Relaxed structures from a DFT study of S substituting for Al at the (112)[1-10] symmetric tilt grain boundary in θ-CuAl2

They can include metastable forms and reference structures, such as a clean host or a free molecule. Learned potentials proposed many of the starting structures, and made any amorphous part.

A periodic cell (Al91Cu46S), relaxed in r2SCAN with the first 26 atoms held:
138
Lattice="8.4873 4.8752 0 0 9.7504 0 0 0 24.1337" pbc="T T T"
Cu 2.206 10.492 0.028
Al 5.259 6.214 0.235
Cu 5.397 8.657 0.212
Al 5.373 11.349 0.301
Al 1.018 3.475 0.866
Al 1.043 8.431 1.056
Cu 7.33 7.245 1.544
Cu 3.241 7.186 1.645
Cu 7.439 12.091 1.563
Cu 3.236 2.311 1.651
Al 3.938 4.649 1.85
Al 6.684 4.675 1.794
Al 3.839 9.618 1.832
Al 6.823 9.653 1.849
Cu 1.075 7.252 22.241
Cu 5.279 7.357 22.188
Al 4.603 9.841 22.171
Cu 5.276 12.266 22.185
Cu 1.073 2.346 22.286
Al 7.438 8.477 22.813
Al 7.352 13.242 23.09
Al 3.236 3.047 23.456
Al 3.141 7.976 23.458
Al 8.261 5.855 23.911
Al 8.46 10.733 23.936
Cu 2.489 5.522 24.067
Al 1.081 1.107 2.41
Al 1.129 5.884 2.386
Al 5.319 7.284 3.084
Al 5.347 12.115 3.077
Cu 7.443 6.025 3.745
Al 2.417 3.521 3.811
Cu 3.224 5.996 3.799
Al 2.431 8.397 3.814
Al 8.247 8.409 3.774
Cu 3.212 10.884 3.826
Cu 7.494 10.918 3.787
Al 8.248 13.316 3.767
Al 5.342 9.604 4.446
Al 5.349 4.721 4.453
Al 1.085 1.203 5.214
Al 1.113 6.072 5.211
Cu 7.466 4.815 5.849
Cu 7.454 9.675 5.832
Al 3.993 2.36 5.884
Cu 3.235 4.777 5.867
Al 3.989 7.231 5.871
Al 6.695 7.25 5.856
Cu 3.221 9.673 5.888
Al 6.692 12.129 5.855
Al 1.088 3.564 6.521
Al 1.099 8.417 6.513
Al 5.348 4.851 7.281
Al 5.338 9.754 7.271
Al 8.293 10.974 7.837
Al 2.477 6.059 7.912
Al 8.234 6.08 7.939
Cu 7.484 8.485 7.937
Al 2.423 10.933 7.947
Cu 7.479 13.334 7.95
Cu 3.179 3.587 7.968
Cu 3.22 8.457 7.968
Al 5.357 7.205 8.596
Al 5.344 12.108 8.63
Al 1.069 3.635 9.346
Al 1.107 8.774 9.303
Al 6.663 9.856 9.748
Al 6.74 4.909 9.884
Al 3.977 4.743 9.968
Al 3.854 9.729 10.006
Cu 3.197 2.356 10.115
Cu 3.276 7.285 10.089
Cu 7.357 7.333 10.165
Cu 7.48 12.233 10.222
S 0.836 5.435 10.835
Al 1.092 1.497 11.166
Al 5.296 11.577 11.403
Al 5.29 6.496 11.472
Cu 5.594 8.996 11.721
Al 0.342 8.769 11.843
Cu 2.857 5.765 12.015
Al 8.126 8.725 12.024
Cu 6.388 4.079 12.169
Al 3.092 3.221 12.383
Al 3.182 8.232 12.384
Al 7.44 6.166 13.223
Al 7.41 11.186 13.21
Cu 1.018 2.601 13.67
Cu 1.134 7.421 13.726
Cu 5.317 7.503 13.743
Cu 5.203 12.353 13.738
Al 4.587 5.084 13.835
Al 1.807 9.988 13.866
Al 4.535 9.976 13.859
Al 1.752 5.027 14.03
Al 7.389 8.77 14.583
Al 7.398 13.573 14.55
Al 3.128 2.518 15.17
Al 3.191 7.397 15.201
Al 0.244 1.324 15.864
Cu 1.003 3.715 15.923
Cu 5.246 3.772 15.901
Al 0.235 6.243 15.912
Al 6.031 6.242 15.894
Cu 1.045 8.635 15.862
Cu 5.267 8.67 15.901
Al 6.04 11.127 15.878
Al 3.137 5.051 16.546
Al 3.143 9.928 16.553
Al 7.378 13.434 17.319
Al 7.374 8.549 17.356
Cu 1.011 9.806 17.945
Al 1.79 2.485 17.971
Cu 1.027 4.939 17.967
Cu 5.245 4.96 17.972
Al 1.786 7.38 17.964
Al 4.494 7.407 17.968
Cu 5.267 9.851 17.985
Al 4.481 12.274 17.978
Al 7.378 6.202 18.606
Al 7.391 11.087 18.615
Al 3.139 4.86 19.394
Al 3.136 9.746 19.37
Cu 1.003 1.246 20.029
Al 0.205 3.622 20.014
Cu 1.006 6.13 20.033
Al 0.209 8.51 20.015
Al 6.033 3.694 20.055
Cu 5.256 6.163 20.055
Al 6.036 8.577 20.073
Cu 5.262 11.024 20.076
Al 3.129 2.509 20.701
Al 3.133 7.403 20.691
Al 7.377 5.942 21.383
Al 7.394 10.923 21.413
Al 1.729 4.75 21.918
Al 1.75 9.658 21.931
Al 4.533 4.932 22.08

A periodic cell (Al91Cu46S), relaxed in r2SCAN with the first 26 atoms held:
138
Lattice="8.4873 4.8752 0 0 9.7504 0 0 0 24.1337" pbc="T T T"
Cu 2.206 10.492 0.028
Al 5.259 6.214 0.235
Cu 5.397 8.657 0.212
Al 5.373 11.349 0.301
Al 1.018 3.475 0.866
Al 1.043 8.431 1.056
Cu 7.33 7.245 1.544
Cu 3.241 7.186 1.645
Cu 7.439 12.091 1.563
Cu 3.236 2.311 1.651
Al 3.938 4.649 1.85
Al 6.684 4.675 1.794
Al 3.839 9.618 1.832
Al 6.823 9.653 1.849
Cu 1.075 7.252 22.241
Cu 5.279 7.357 22.188
Al 4.603 9.841 22.171
Cu 5.276 12.266 22.185
Cu 1.073 2.346 22.286
Al 7.438 8.477 22.813
Al 7.352 13.242 23.09
Al 3.236 3.047 23.456
Al 3.141 7.976 23.458
Al 8.261 5.855 23.911
Al 8.46 10.733 23.936
Cu 2.489 5.522 24.067
Al 1.085 1.106 2.408
Al 1.126 5.883 2.393
Al 5.322 7.3 3.085
Al 5.343 12.127 3.08
Cu 7.446 6.048 3.748
Al 2.422 3.538 3.82
Cu 3.228 6.014 3.802
Al 2.439 8.412 3.831
Al 8.249 8.434 3.794
Cu 3.22 10.893 3.841
Cu 7.491 10.936 3.8
Al 8.254 13.34 3.768
Al 5.356 4.74 4.458
Al 5.35 9.617 4.477
Al 1.099 1.232 5.212
Al 1.115 6.111 5.23
Al 4.001 2.399 5.875
Cu 3.236 4.832 5.887
Cu 7.487 4.858 5.855
Al 3.991 7.264 5.896
Al 6.698 7.295 5.878
Cu 3.228 9.694 5.926
Cu 7.465 9.729 5.873
Al 6.707 12.174 5.868
Al 1.097 3.585 6.498
Al 1.114 8.452 6.535
Al 5.367 4.939 7.283
Al 5.356 9.797 7.312
Al 2.449 6.086 7.945
Al 8.276 6.16 7.915
Cu 7.494 13.4 7.943
Cu 3.245 3.642 7.968
Cu 3.246 8.5 8.035
Cu 7.465 8.556 7.979
Al 2.463 10.982 7.973
Al 8.229 11.005 7.965
Al 5.367 7.264 8.649
Al 5.358 12.151 8.569
Al 1.125 3.904 9.236
Al 1.111 8.462 9.314
Al 6.758 4.993 9.843
Al 6.669 9.836 9.984
Cu 3.161 2.443 10.102
Al 3.961 4.771 10.118
Cu 3.241 7.162 10.077
Al 3.872 9.758 10.09
Cu 7.457 7.401 10.19
Cu 7.411 12.229 10.187
Al 1.063 1.214 10.492
Al 1.153 6.258 11.054
Al 5.264 11.735 11.305
Al 5.299 6.711 11.4
Al 0.486 3.788 11.748
Al 0.085 8.771 11.814
Cu 6.133 4.282 12.055
Cu 6.617 8.714 12.206
S 3.239 9.341 12.399
Al 3.136 3.129 12.454
Cu 3.127 6.891 12.598
Al 7.592 6.294 12.837
Al 7.414 11.047 12.873
Cu 0.918 7.369 13.671
Al 4.989 9.887 13.731
Cu 5.275 12.321 13.696
Cu 1.093 2.587 13.771
Al 4.515 5.044 13.85
Cu 5.378 7.323 13.797
Al 1.524 9.949 13.77
Al 1.809 5.078 13.851
Al 7.345 13.601 14.417
Al 7.426 8.663 14.558
Al 3.18 2.469 15.195
Al 3.143 7.324 15.178
Al 0.218 6.188 15.849
Cu 1.018 8.607 15.792
Al 0.221 1.342 15.892
Cu 5.265 3.744 15.879
Cu 1.037 3.751 15.882
Al 6.033 6.189 15.925
Cu 5.23 8.623 15.871
Al 6.024 11.097 15.913
Al 3.145 5.013 16.549
Al 3.128 9.881 16.493
Al 7.362 8.547 17.321
Al 7.383 13.413 17.268
Al 1.791 2.471 17.947
Cu 1.008 4.922 17.948
Al 1.768 7.357 17.92
Cu 1.013 9.782 17.91
Cu 5.257 4.925 17.982
Al 4.481 7.37 17.964
Cu 5.246 9.811 17.976
Al 4.49 12.251 17.966
Al 7.382 6.181 18.584
Al 7.377 11.067 18.599
Al 3.123 9.721 19.345
Al 3.136 4.855 19.378
Cu 1.002 1.229 20.013
Al 0.204 3.61 19.998
Al 6.042 3.675 20.048
Cu 1.002 6.115 20.017
Al 0.218 8.498 19.994
Cu 5.262 6.147 20.057
Al 6.027 8.562 20.066
Cu 5.252 11.005 20.069
Al 3.124 2.497 20.691
Al 3.132 7.389 20.687
Al 7.383 5.933 21.377
Al 7.393 10.927 21.401
Al 1.727 4.748 21.912
Al 1.755 9.656 21.923
Al 4.541 4.925 22.076

A periodic cell (Al91Cu46S), relaxed in r2SCAN with the first 26 atoms held:
138
Lattice="8.4873 4.8752 0 0 9.7504 0 0 0 24.1337" pbc="T T T"
Cu 2.206 10.492 0.028
Al 5.259 6.214 0.235
Cu 5.397 8.657 0.212
Al 5.373 11.349 0.301
Al 1.018 3.475 0.866
Al 1.043 8.431 1.056
Cu 7.33 7.245 1.544
Cu 3.241 7.186 1.645
Cu 7.439 12.091 1.563
Cu 3.236 2.311 1.651
Al 3.938 4.649 1.85
Al 6.684 4.675 1.794
Al 3.839 9.618 1.832
Al 6.823 9.653 1.849
Cu 1.075 7.252 22.241
Cu 5.279 7.357 22.188
Al 4.603 9.841 22.171
Cu 5.276 12.266 22.185
Cu 1.073 2.346 22.286
Al 7.438 8.477 22.813
Al 7.352 13.242 23.09
Al 3.236 3.047 23.456
Al 3.141 7.976 23.458
Al 8.261 5.855 23.911
Al 8.46 10.733 23.936
Cu 2.489 5.522 24.067
Al 1.092 1.109 2.403
Al 1.136 5.879 2.392
Al 5.331 7.284 3.087
Al 5.347 12.123 3.073
Cu 7.465 6.034 3.736
Al 2.426 3.525 3.825
Cu 3.241 5.99 3.814
Al 2.444 8.392 3.817
Al 8.258 8.422 3.773
Cu 3.224 10.889 3.82
Cu 7.499 10.929 3.788
Al 8.263 13.324 3.76
Al 5.362 9.611 4.444
Al 5.366 4.727 4.455
Al 1.11 1.213 5.215
Al 1.129 6.082 5.216
Cu 7.493 4.828 5.835
Al 6.728 7.259 5.849
Cu 7.475 9.71 5.842
Al 4.01 2.356 5.885
Cu 3.242 4.781 5.903
Al 4.013 7.222 5.882
Cu 3.258 9.659 5.865
Al 6.716 12.16 5.86
Al 1.112 3.565 6.529
Al 1.13 8.443 6.515
Al 5.373 4.846 7.264
Al 5.373 9.771 7.277
Al 8.293 6.135 7.906
Cu 7.483 8.518 7.917
Al 2.479 10.919 7.896
Al 8.319 10.991 7.877
Cu 7.534 13.383 7.946
Cu 3.231 3.574 8.011
Al 2.482 6.014 7.991
Cu 3.248 8.449 7.959
Al 5.353 7.195 8.549
Al 5.375 12.114 8.634
Al 1.153 8.517 9.316
Al 1.065 3.736 9.351
Al 6.66 4.981 9.782
Al 4.138 9.668 9.867
Al 6.902 9.921 9.882
Cu 3.166 2.323 10.122
Al 3.867 4.747 10.145
Cu 3.244 7.184 10.083
Cu 7.344 7.409 10.103
Cu 7.415 12.319 10.214
Al 1.026 6.178 10.91
S 1.586 10.156 10.974
Al 5.34 6.686 11.381
Al 5.231 11.624 11.393
Al 0.001 3.755 11.876
Cu 5.815 9.137 11.897
Cu 6.105 4.254 12.034
Al 0.007 8.766 11.962
Al 3.097 8.53 12.203
Al 3.054 3.299 12.405
Cu 3.083 6.091 12.35
Al 7.405 11.078 12.994
Al 7.385 6.231 13.229
Cu 1.092 7.435 13.643
Cu 5.191 7.465 13.704
Cu 5.228 12.359 13.728
Cu 0.987 2.573 13.754
Al 1.544 5.012 13.865
Al 4.566 5.033 13.942
Al 4.5 10.001 13.899
Al 1.781 9.993 13.982
Al 7.31 8.755 14.496
Al 7.361 13.511 14.509
Al 3.111 2.527 15.171
Al 3.122 7.338 15.154
Al 0.19 1.334 15.909
Cu 0.978 3.749 15.902
Cu 5.235 3.749 15.923
Al 0.207 6.218 15.879
Al 6.01 6.241 15.896
Cu 0.998 8.59 15.866
Cu 5.207 8.641 15.879
Al 6.024 11.105 15.887
Al 3.106 9.915 16.546
Al 3.114 5.042 16.563
Al 7.337 8.558 17.309
Al 7.365 13.409 17.322
Cu 0.994 9.798 17.946
Al 1.769 2.489 17.965
Cu 0.993 4.923 17.962
Cu 5.245 4.951 17.982
Al 1.753 7.36 17.957
Al 4.462 7.387 17.974
Cu 5.228 9.832 17.976
Al 4.468 12.264 17.982
Al 7.372 6.203 18.599
Al 7.364 11.069 18.617
Al 3.127 4.862 19.384
Al 3.115 9.731 19.37
Cu 0.995 1.243 20.033
Al 0.188 3.618 20.011
Cu 0.992 6.119 20.027
Al 0.208 8.502 20.022
Al 6.032 3.685 20.056
Cu 5.254 6.155 20.059
Al 6.015 8.57 20.06
Cu 5.247 11.013 20.073
Al 3.123 2.506 20.695
Al 3.125 7.394 20.691
Al 7.375 5.936 21.388
Al 7.385 10.928 21.41
Al 1.723 4.75 21.916
Al 1.761 9.657 21.927
Al 4.54 4.928 22.082

A periodic cell (Al91Cu46S), relaxed in r2SCAN with the first 26 atoms held:
138
Lattice="8.4873 4.8752 0 0 9.7504 0 0 0 24.1337" pbc="T T T"
Cu 2.206 10.492 0.028
Al 5.259 6.214 0.235
Cu 5.397 8.657 0.212
Al 5.373 11.349 0.301
Al 1.018 3.475 0.866
Al 1.043 8.431 1.056
Cu 7.33 7.245 1.544
Cu 3.241 7.186 1.645
Cu 7.439 12.091 1.563
Cu 3.236 2.311 1.651
Al 3.938 4.649 1.85
Al 6.684 4.675 1.794
Al 3.839 9.618 1.832
Al 6.823 9.653 1.849
Cu 1.075 7.252 22.241
Cu 5.279 7.357 22.188
Al 4.603 9.841 22.171
Cu 5.276 12.266 22.185
Cu 1.073 2.346 22.286
Al 7.438 8.477 22.813
Al 7.352 13.242 23.09
Al 3.236 3.047 23.456
Al 3.141 7.976 23.458
Al 8.261 5.855 23.911
Al 8.46 10.733 23.936
Cu 2.489 5.522 24.067
Al 1.088 1.11 2.402
Al 1.134 5.876 2.385
Al 5.321 7.288 3.079
Al 5.347 12.122 3.076
Cu 7.454 6.036 3.736
Al 2.421 3.529 3.817
Cu 3.227 6 3.812
Al 2.442 8.401 3.828
Al 8.254 8.42 3.77
Cu 3.224 10.889 3.831
Cu 7.496 10.925 3.786
Al 8.259 13.321 3.761
Al 5.345 4.731 4.45
Al 5.352 9.603 4.452
Al 1.099 1.204 5.207
Al 1.115 6.088 5.214
Cu 7.472 4.835 5.829
Al 6.709 7.264 5.845
Cu 7.469 9.7 5.843
Al 6.695 12.157 5.838
Al 4.001 2.366 5.895
Cu 3.221 4.794 5.896
Al 4.001 7.239 5.89
Cu 3.239 9.682 5.899
Al 1.096 3.542 6.491
Al 1.111 8.441 6.501
Al 5.345 4.893 7.266
Al 5.356 9.769 7.292
Al 8.251 6.108 7.941
Cu 7.475 8.48 7.911
Al 8.283 11.014 7.853
Cu 7.469 13.393 7.91
Cu 3.215 3.587 7.976
Al 2.471 6.053 7.965
Cu 3.246 8.473 7.98
Al 2.45 10.927 7.978
Al 5.361 7.209 8.621
Al 5.343 12.12 8.627
Al 1.084 3.579 9.268
Al 1.101 8.698 9.274
Al 6.753 9.869 9.763
Al 6.718 4.937 9.864
Al 3.939 9.703 10.043
Cu 3.238 2.333 10.118
Al 3.865 4.744 10.066
Cu 3.227 7.253 10.094
Cu 7.424 12.277 10.123
Cu 7.397 7.351 10.186
Al 1.037 6.104 10.431
Al 1.158 1.271 10.942
Al 5.292 6.531 11.436
Al 5.376 11.575 11.467
Al 0.254 3.812 11.794
Al 0.248 8.657 11.834
Cu 5.758 8.988 11.787
Cu 6.336 4.106 12.145
Cu 2.889 5.878 12.165
Al 3.231 8.318 12.335
Al 3.079 3.237 12.365
S 7.508 10.216 12.926
Al 7.478 6.192 13.037
Cu 1.06 2.491 13.684
Cu 1.213 7.374 13.682
Cu 5.26 7.437 13.731
Cu 5.15 12.363 13.754
Al 4.601 5.035 13.86
Al 1.805 9.912 13.868
Al 4.537 9.983 13.892
Al 1.758 4.965 14.045
Al 7.397 13.437 14.443
Al 7.394 8.575 14.533
Al 3.121 2.49 15.181
Al 3.198 7.347 15.216
Al 0.224 1.26 15.842
Cu 1.03 8.575 15.833
Cu 0.988 3.679 15.91
Cu 5.256 3.745 15.904
Al 0.23 6.202 15.932
Al 6.029 6.206 15.891
Cu 5.283 8.649 15.881
Al 6.043 11.112 15.916
Al 3.142 9.876 16.547
Al 3.13 5.003 16.572
Al 7.367 8.555 17.322
Al 7.385 13.43 17.289
Al 1.78 7.345 17.949
Cu 1.016 9.784 17.928
Al 1.794 2.459 17.956
Cu 1.024 4.903 17.978
Cu 5.249 4.94 17.977
Al 4.498 7.39 17.961
Cu 5.255 9.826 17.996
Al 4.495 12.252 17.981
Al 7.383 6.19 18.592
Al 7.387 11.075 18.603
Al 3.138 4.856 19.393
Al 3.135 9.736 19.366
Cu 1.005 1.234 20.021
Al 0.198 3.609 20.012
Cu 1.002 6.121 20.032
Al 0.215 8.502 20.001
Al 6.033 3.688 20.057
Cu 5.257 6.155 20.053
Al 6.029 8.568 20.073
Cu 5.265 11.016 20.081
Al 3.128 2.5 20.695
Al 3.133 7.395 20.687
Al 7.381 5.94 21.377
Al 7.395 10.925 21.409
Al 1.722 4.747 21.92
Al 1.754 9.656 21.926
Al 4.538 4.93 22.078

A periodic cell (Al91Cu46S), relaxed in r2SCAN with the first 26 atoms held:
138
Lattice="8.4873 4.8752 0 0 9.7504 0 0 0 24.1337" pbc="T T T"
Cu 2.206 10.492 0.028
Al 5.259 6.214 0.235
Cu 5.397 8.657 0.212
Al 5.373 11.349 0.301
Al 1.018 3.475 0.866
Al 1.043 8.431 1.056
Cu 7.33 7.245 1.544
Cu 3.241 7.186 1.645
Cu 7.439 12.091 1.563
Cu 3.236 2.311 1.651
Al 3.938 4.649 1.85
Al 6.684 4.675 1.794
Al 3.839 9.618 1.832
Al 6.823 9.653 1.849
Cu 1.075 7.252 22.241
Cu 5.279 7.357 22.188
Al 4.603 9.841 22.171
Cu 5.276 12.266 22.185
Cu 1.073 2.346 22.286
Al 7.438 8.477 22.813
Al 7.352 13.242 23.09
Al 3.236 3.047 23.456
Al 3.141 7.976 23.458
Al 8.261 5.855 23.911
Al 8.46 10.733 23.936
Cu 2.489 5.522 24.067
Al 1.08 1.107 2.404
Al 1.126 5.883 2.39
Al 5.319 7.295 3.083
Al 5.343 12.126 3.075
Cu 7.443 6.039 3.735
Al 2.413 3.539 3.816
Cu 3.223 6.008 3.81
Al 2.429 8.409 3.82
Al 8.245 8.423 3.785
Cu 3.211 10.901 3.828
Cu 7.484 10.928 3.792
Al 8.247 13.325 3.769
Al 5.337 4.732 4.452
Al 5.34 9.613 4.458
Al 1.077 1.229 5.216
Al 1.101 6.095 5.214
Cu 7.452 4.848 5.84
Al 6.696 7.274 5.849
Al 6.686 12.159 5.85
Al 3.979 2.384 5.896
Cu 3.205 4.806 5.889
Al 3.983 7.254 5.888
Cu 3.215 9.7 5.886
Cu 7.455 9.706 5.856
Al 1.072 3.567 6.546
Al 1.082 8.449 6.495
Al 5.322 4.911 7.26
Al 5.334 9.789 7.288
Al 2.439 6.086 7.949
Al 8.211 6.117 7.945
Cu 7.444 8.499 7.946
Al 2.396 10.967 7.948
Al 8.271 11.024 7.875
Cu 7.448 13.379 7.933
Cu 3.179 3.615 7.98
Cu 3.213 8.498 7.962
Al 5.33 7.243 8.623
Al 5.315 12.148 8.618
Al 1.079 8.737 9.263
Al 1.03 3.648 9.368
Al 6.631 4.926 9.82
Al 6.706 9.903 9.776
Al 3.841 9.736 9.985
Cu 3.167 2.367 10.112
Al 3.716 4.795 10.067
Cu 3.194 7.301 10.101
Cu 7.363 7.322 10.173
Cu 7.401 12.288 10.236
Al 1.035 6.1 10.495
Al 1.088 1.527 11.156
Al 5.272 6.488 11.422
Al 5.184 11.583 11.382
Cu 5.559 8.961 11.675
Al 0.37 8.807 11.807
Cu 6.376 4.104 12.132
Cu 2.939 5.903 12.222
Al 3.196 8.34 12.341
Al 3.066 3.28 12.388
S 7.804 9.48 12.533
Al 7.47 11.639 12.849
Al 7.477 6.191 12.988
Cu 1.112 2.416 13.694
Cu 1.196 7.436 13.695
Cu 5.252 7.415 13.701
Cu 5.225 12.324 13.724
Al 1.45 4.947 13.801
Al 4.606 5.014 13.881
Al 4.572 9.959 13.874
Al 1.878 9.902 13.961
Al 7.404 8.451 14.576
Al 7.401 13.669 14.559
Al 3.168 2.474 15.189
Al 3.189 7.34 15.195
Al 0.249 1.289 15.872
Cu 1.032 3.701 15.858
Cu 5.266 3.733 15.912
Al 0.27 6.2 15.887
Al 6.032 6.194 15.903
Cu 1.05 8.582 15.883
Cu 5.302 8.627 15.865
Al 6.087 11.094 15.886
Al 3.138 5.008 16.536
Al 3.175 9.868 16.577
Al 7.4 8.526 17.338
Al 7.395 13.401 17.321
Al 1.802 2.462 17.95
Cu 1.031 9.786 17.948
Cu 1.04 4.895 17.955
Cu 5.257 4.932 17.983
Al 1.795 7.338 17.961
Al 4.507 7.377 17.96
Cu 5.286 9.805 17.984
Al 4.507 12.233 17.968
Al 7.393 6.176 18.608
Al 7.404 11.049 18.605
Al 3.146 4.851 19.379
Al 3.154 9.724 19.377
Cu 1.018 1.228 20.03
Al 0.216 3.604 20.007
Cu 1.012 6.109 20.026
Al 0.221 8.492 20.011
Al 6.04 3.679 20.059
Cu 5.265 6.145 20.059
Al 6.041 8.557 20.074
Cu 5.271 11.008 20.073
Al 3.136 2.495 20.694
Al 3.137 7.383 20.69
Al 7.386 5.946 21.381
Al 7.4 10.928 21.406
Al 1.734 4.748 21.915
Al 1.75 9.652 21.935
Al 4.547 4.926 22.082

A periodic cell (Al91Cu46S), relaxed in r2SCAN with the first 26 atoms held:
138
Lattice="8.4873 4.8752 0 0 9.7504 0 0 0 24.1337" pbc="T T T"
Cu 2.206 10.492 0.028
Al 5.259 6.214 0.235
Cu 5.397 8.657 0.212
Al 5.373 11.349 0.301
Al 1.018 3.475 0.866
Al 1.043 8.431 1.056
Cu 7.33 7.245 1.544
Cu 3.241 7.186 1.645
Cu 7.439 12.091 1.563
Cu 3.236 2.311 1.651
Al 3.938 4.649 1.85
Al 6.684 4.675 1.794
Al 3.839 9.618 1.832
Al 6.823 9.653 1.849
Cu 1.075 7.252 22.241
Cu 5.279 7.357 22.188
Al 4.603 9.841 22.171
Cu 5.276 12.266 22.185
Cu 1.073 2.346 22.286
Al 7.438 8.477 22.813
Al 7.352 13.242 23.09
Al 3.236 3.047 23.456
Al 3.141 7.976 23.458
Al 8.261 5.855 23.911
Al 8.46 10.733 23.936
Cu 2.489 5.522 24.067
Al 1.089 1.105 2.402
Al 1.127 5.88 2.386
Al 5.322 7.307 3.066
Al 5.348 12.124 3.064
Cu 7.454 6.048 3.727
Al 8.261 13.327 3.746
Al 2.419 3.538 3.811
Cu 3.228 6.011 3.8
Al 2.439 8.418 3.81
Al 8.256 8.436 3.77
Cu 3.229 10.905 3.827
Cu 7.483 10.931 3.791
Al 5.349 4.741 4.415
Al 5.348 9.613 4.457
Al 1.1 1.242 5.205
Al 1.111 6.087 5.202
Cu 7.492 4.839 5.808
Al 6.704 7.283 5.814
Al 3.995 2.402 5.893
Cu 3.205 4.811 5.872
Al 3.982 7.261 5.863
Cu 3.236 9.714 5.893
Cu 7.469 9.722 5.856
Al 6.713 12.171 5.857
Al 1.104 8.439 6.427
Al 1.116 3.587 6.531
Al 5.36 4.821 7.152
Al 5.356 9.873 7.308
Al 8.292 6.133 7.874
Cu 7.485 8.521 7.919
Al 8.262 11.036 7.915
Cu 3.261 3.688 8.015
Al 2.42 6.113 7.96
Cu 3.266 8.499 7.978
Al 2.498 11.013 7.977
Cu 7.443 13.448 7.959
Al 5.369 7.291 8.326
Al 5.369 12.174 8.656
Al 1.119 8.81 9.07
Al 1.087 3.683 9.318
Al 6.788 9.865 9.866
Al 3.99 9.764 10.019
Cu 7.527 7.371 10.076
Cu 3.244 2.413 10.155
Al 3.436 4.887 10.216
Al 7.311 4.901 10.21
Cu 2.862 7.435 10.208
Cu 7.515 12.225 10.168
S 5.399 6.176 10.353
Al 0.984 5.952 10.888
Al 1.165 1.468 11.125
Al 5.335 11.718 11.409
Al 0.83 8.618 11.616
Al 8.249 8.669 11.958
Cu 5.81 9.247 12
Al 3.423 8.422 12.363
Cu 6.977 13.436 12.376
Al 3.129 3.301 12.451
Cu 3.083 6.022 12.498
Al 7.41 6.104 13.11
Al 7.359 11.021 13.23
Cu 1.041 2.475 13.633
Al 4.931 4.968 13.725
Cu 1.033 7.395 13.692
Cu 5.265 7.393 13.692
Al 1.413 4.944 13.822
Cu 5.228 12.305 13.779
Al 1.828 9.902 13.884
Al 4.542 9.974 14.037
Al 7.317 8.588 14.541
Al 7.402 13.521 14.724
Al 3.16 7.275 15.104
Al 3.123 2.471 15.202
Al 0.232 1.271 15.859
Cu 0.997 3.679 15.874
Cu 5.218 3.748 15.934
Al 0.24 6.179 15.915
Al 6.013 6.184 15.92
Cu 1.067 8.562 15.878
Cu 5.241 8.569 15.931
Al 6.056 11.089 15.972
Al 3.119 5.011 16.547
Al 3.137 9.851 16.573
Al 7.369 8.516 17.33
Al 7.37 13.392 17.402
Al 1.777 2.451 17.952
Cu 1.013 4.886 17.956
Cu 5.242 4.924 18.015
Al 1.788 7.331 17.966
Al 4.478 7.361 18.004
Cu 1.009 9.769 17.951
Cu 5.252 9.802 18.004
Al 4.472 12.244 18.001
Al 7.377 6.178 18.613
Al 7.384 11.033 18.624
Al 3.129 4.846 19.389
Al 3.131 9.72 19.387
Cu 1.005 1.227 20.029
Al 0.204 3.599 20.01
Cu 0.999 6.102 20.029
Al 0.216 8.487 20.027
Al 6.036 3.675 20.076
Cu 5.261 6.146 20.075
Al 6.031 8.56 20.084
Cu 5.258 11.005 20.085
Al 3.126 2.497 20.706
Al 3.129 7.38 20.699
Al 7.383 5.934 21.391
Al 7.392 10.926 21.415
Al 1.728 4.744 21.918
Al 1.754 9.653 21.933
Al 4.533 4.927 22.087
